Relaxed structures from a DFT study of the ligand transfer F* + Si(CH3)4 → CH3* + SiF(CH3)3, which hands CH3 to a top Sr atom (originally bonded to 7 F) on SrF2(111)

They can include metastable forms and reference structures, such as a clean host or a free molecule. Learned potentials proposed many of the starting structures, and made any amorphous part.

A slab (C4F54H12SiSr27), relaxed in r2SCAN+rVV10 with the first 18 atoms held:
98
Lattice="12.2258 0 0 6.1129 10.5879 0 0 0 27.5" pbc="T T F"
F 2.039 3.528 6.001
F 6.114 3.528 6.001
F 10.19 3.528 6
F 4.077 7.057 6.001
F 8.152 7.057 6.001
F 12.227 7.057 6.001
F 6.114 10.587 6.001
F 10.19 10.587 6
F 14.265 10.586 6.001
Sr 4.076 2.352 6.808
Sr 8.152 2.352 6.808
Sr 12.227 2.352 6.808
Sr 6.114 5.881 6.809
Sr 10.189 5.881 6.808
Sr 14.265 5.881 6.808
Sr 8.152 9.41 6.808
Sr 12.227 9.41 6.808
Sr 16.302 9.41 6.809
F 6.113 1.175 7.65
F 2.039 1.175 7.653
F 10.19 1.175 7.652
F 4.077 4.705 7.653
F 8.151 4.704 7.651
F 12.227 4.704 7.652
F 6.114 8.234 7.655
F 10.189 8.235 7.65
F 14.265 8.233 7.652
F 4.075 2.353 9.286
F 8.152 2.351 9.283
F 12.229 2.351 9.285
F 6.113 5.882 9.287
F 10.19 5.881 9.283
F 14.266 5.88 9.285
F 8.151 9.41 9.286
F 12.228 9.41 9.283
F 16.303 9.41 9.286
Sr 2.038 1.175 10.132
Sr 6.113 1.177 10.123
Sr 10.193 1.175 10.13
Sr 4.076 4.707 10.133
Sr 8.152 4.703 10.125
Sr 12.228 4.704 10.128
Sr 6.112 8.235 10.136
Sr 10.19 8.234 10.125
Sr 14.266 8.232 10.129
F 8.15 0 10.967
F 2.04 3.528 10.978
F 6.114 3.528 10.973
F 10.19 3.528 10.971
F 4.076 7.057 10.98
F 8.153 7.057 10.97
F 12.227 7.056 10.97
F 6.115 10.586 10.981
F 10.189 10.587 10.973
F 2.04 1.173 12.614
F 6.11 1.178 12.601
F 10.19 1.181 12.606
F 4.08 4.705 12.614
F 8.154 4.7 12.601
F 12.226 4.705 12.605
F 6.115 8.232 12.621
F 10.196 8.232 12.601
F 14.259 8.231 12.606
Sr 8.144 0.003 13.434
Sr 6.115 3.526 13.448
Sr 10.19 3.528 13.447
Sr 8.16 7.052 13.436
Sr 12.227 7.056 13.447
Sr 10.192 10.587 13.447
Sr 0.002 0.002 13.466
Sr 2.039 3.528 13.453
Sr 16.298 7.056 13.466
F 16.276 9.426 14.227
F 4.079 2.35 14.261
F 8.151 2.35 14.26
F 12.225 2.36 14.259
F 6.135 5.874 14.26
F 10.189 5.88 14.26
F 14.257 5.878 14.258
F 8.171 9.395 14.254
F 12.228 9.412 14.26
H 6.752 9.632 16.135
H 5.139 6.928 16.152
H 15.873 7.913 16.228
H 17.424 10.51 16.251
C 4.421 7.417 16.82
C 6.002 10.038 16.822
H 0.379 0.225 17.418
H 3.942 6.635 17.414
Si 5.283 8.683 17.901
H 7.391 7.397 18.19
H 15.457 9.927 18.543
C 6.657 7.85 18.862
C 16.269 9.435 19.084
H 6.267 7.057 19.505
H 7.188 8.562 19.498
H 15.823 8.675 19.73
H 16.738 10.183 19.727

A slab (C4F54H12SiSr27), relaxed in r2SCAN+rVV10 with the first 18 atoms held:
98
Lattice="12.2258 0 0 6.1129 10.5879 0 0 0 27.5" pbc="T T F"
F 2.039 3.528 6.001
F 6.114 3.528 6.001
F 10.19 3.528 6
F 4.077 7.057 6.001
F 8.152 7.057 6.001
F 12.227 7.057 6.001
F 6.114 10.587 6.001
F 10.19 10.587 6
F 14.265 10.586 6.001
Sr 4.076 2.352 6.808
Sr 8.152 2.352 6.808
Sr 12.227 2.352 6.808
Sr 6.114 5.881 6.809
Sr 10.189 5.881 6.808
Sr 14.265 5.881 6.808
Sr 8.152 9.41 6.808
Sr 12.227 9.41 6.808
Sr 16.302 9.41 6.809
F 2.039 1.175 7.652
F 6.114 1.175 7.65
F 10.19 1.175 7.654
F 4.077 4.705 7.65
F 8.152 4.704 7.653
F 12.227 4.705 7.652
F 6.114 8.234 7.653
F 10.189 8.234 7.652
F 14.265 8.234 7.65
F 4.076 2.352 9.283
F 8.153 2.352 9.286
F 12.227 2.352 9.286
F 6.116 5.882 9.285
F 10.188 5.881 9.285
F 14.265 5.881 9.284
F 8.151 9.409 9.285
F 12.227 9.41 9.283
F 16.303 9.411 9.286
Sr 2.038 1.173 10.13
Sr 6.113 1.176 10.125
Sr 10.192 1.177 10.135
Sr 4.079 4.706 10.124
Sr 8.153 4.704 10.132
Sr 12.224 4.704 10.13
Sr 6.114 8.236 10.132
Sr 10.189 8.233 10.129
Sr 14.264 8.232 10.126
F 2.041 3.529 10.967
F 6.115 3.528 10.973
F 10.189 3.528 10.98
F 4.077 7.058 10.973
F 8.151 7.057 10.978
F 12.227 7.058 10.972
F 6.114 10.587 10.98
F 10.19 10.586 10.972
F 14.265 10.586 10.968
F 2.044 1.172 12.605
F 6.11 1.175 12.601
F 10.188 1.175 12.619
F 4.082 4.708 12.6
F 8.152 4.701 12.614
F 12.227 4.711 12.606
F 6.111 8.235 12.613
F 10.19 8.234 12.606
F 14.262 8.23 12.602
Sr 2.047 3.533 13.433
Sr 6.112 3.528 13.448
Sr 4.076 7.056 13.448
Sr 12.226 7.056 13.449
Sr 10.189 10.586 13.449
Sr 14.257 10.582 13.435
Sr 10.189 3.532 13.467
Sr 8.152 7.057 13.454
Sr 6.118 10.585 13.466
F 12.253 2.368 14.228
F 8.136 2.336 14.26
F 4.078 2.354 14.257
F 6.112 5.879 14.26
F 10.191 5.888 14.258
F 14.267 5.88 14.257
F 8.159 9.408 14.258
F 12.227 9.41 14.259
F 16.282 9.405 14.26
H 9.553 2.626 16.171
H 17.246 10.488 16.174
H 12.649 0.846 16.251
H 11.123 3.479 16.255
C 11.86 0.374 16.842
C 10.321 3.024 16.843
H 9.856 3.81 17.442
H 6.204 10.17 17.441
Si 11.03 1.663 17.922
H 8.896 0.425 18.247
H 13.112 2.868 18.552
C 9.651 0.863 18.905
C 12.292 2.394 19.095
H 10.032 0.064 19.546
H 9.147 1.589 19.546
H 12.725 1.626 19.741
H 11.842 3.153 19.74

A slab (C4F54H12SiSr27), relaxed in r2SCAN+rVV10 with the first 18 atoms held:
98
Lattice="12.2258 0 0 6.1129 10.5879 0 0 0 27.5" pbc="T T F"
F 2.039 3.528 6.001
F 6.114 3.528 6.001
F 10.19 3.528 6
F 4.077 7.057 6.001
F 8.152 7.057 6.001
F 12.227 7.057 6.001
F 6.114 10.587 6.001
F 10.19 10.587 6
F 14.265 10.586 6.001
Sr 4.076 2.352 6.808
Sr 8.152 2.352 6.808
Sr 12.227 2.352 6.808
Sr 6.114 5.881 6.809
Sr 10.189 5.881 6.808
Sr 14.265 5.881 6.808
Sr 8.152 9.41 6.808
Sr 12.227 9.41 6.808
Sr 16.302 9.41 6.809
F 2.039 1.176 7.652
F 6.114 1.175 7.651
F 10.189 1.175 7.653
F 4.077 4.705 7.65
F 8.152 4.704 7.654
F 12.227 4.705 7.652
F 6.114 8.234 7.653
F 10.189 8.234 7.652
F 14.265 8.233 7.651
F 4.076 2.352 9.284
F 8.152 2.351 9.287
F 12.226 2.351 9.286
F 6.115 5.882 9.285
F 10.188 5.881 9.285
F 14.265 5.881 9.283
F 8.15 9.41 9.284
F 12.227 9.41 9.283
F 16.303 9.411 9.285
Sr 2.037 1.174 10.131
Sr 6.112 1.174 10.127
Sr 10.19 1.176 10.132
Sr 4.076 4.705 10.124
Sr 8.153 4.706 10.132
Sr 12.227 4.705 10.128
Sr 6.115 8.235 10.133
Sr 10.188 8.234 10.131
Sr 14.266 8.233 10.125
F 2.04 3.527 10.97
F 6.113 3.529 10.97
F 10.19 3.528 10.978
F 4.078 7.058 10.972
F 8.151 7.057 10.979
F 12.226 7.059 10.971
F 6.113 10.586 10.98
F 10.186 10.585 10.972
F 14.265 10.585 10.971
F 2.04 1.172 12.609
F 6.101 1.168 12.6
F 10.194 1.174 12.615
F 4.074 4.708 12.601
F 8.152 4.708 12.615
F 12.231 4.708 12.601
F 6.116 8.236 12.612
F 10.188 8.238 12.608
F 14.265 8.228 12.6
Sr 2.042 3.53 13.444
Sr 6.102 3.53 13.437
Sr 10.197 3.532 13.448
Sr 4.078 7.058 13.448
Sr 12.229 7.059 13.446
Sr 14.26 10.575 13.437
Sr 0 0 13.461
Sr 8.152 7.057 13.46
Sr 10.186 10.585 13.452
F 8.133 2.34 14.194
F 12.243 2.365 14.242
F 10.205 5.889 14.241
F 4.076 2.354 14.259
F 6.108 5.879 14.257
F 14.265 5.882 14.262
F 8.151 9.409 14.267
F 12.228 9.409 14.258
F 16.297 9.406 14.257
H 9.897 1.433 15.719
H 8.273 4.265 15.731
H 6.874 1.566 16.258
C 10.102 1.646 16.771
H 11.057 2.175 16.82
C 8.577 4.33 16.779
H 9.524 4.877 16.816
H 10.232 0.683 17.274
C 7.088 1.705 17.321
H 7.827 4.937 17.294
Si 8.704 2.625 17.551
H 7.119 0.717 17.786
H 6.248 2.249 17.761
C 9.056 2.822 19.381
H 9.992 3.361 19.548
H 9.141 1.852 19.875
H 8.26 3.38 19.88
